Relaxed crystal structures

PuB6 (Pm-3m), relaxed in PBE:
{"group": "Pm-3m", "cell": {"a": 4.107}, "sites": [["Pu", "1a", 0, 0, 0], ["B", "6f", 0.1986, 0.5, 0.5]]}

YbB6 (Pm-3m), relaxed in PBE:
{"group": "Pm-3m", "cell": {"a": 4.123}, "sites": [["Yb", "1a", 0, 0, 0], ["B", "6f", 0.2006, 0.5, 0.5]]}

AmB6 (Pm-3m), relaxed in PBE:
{"group": "Pm-3m", "cell": {"a": 4.134}, "sites": [["Am", "1a", 0, 0, 0], ["B", "6f", 0.1999, 0.5, 0.5]]}

CmB6 (Pm-3m), relaxed in PBE:
{"group": "Pm-3m", "cell": {"a": 4.114}, "sites": [["Cm", "1a", 0, 0, 0], ["B", "6f", 0.1991, 0.5, 0.5]]}

NpB6 (Pm-3m), relaxed in PBE:
{"group": "Pm-3m", "cell": {"a": 4.086}, "sites": [["Np", "1a", 0, 0, 0], ["B", "6f", 0.1979, 0.5, 0.5]]}
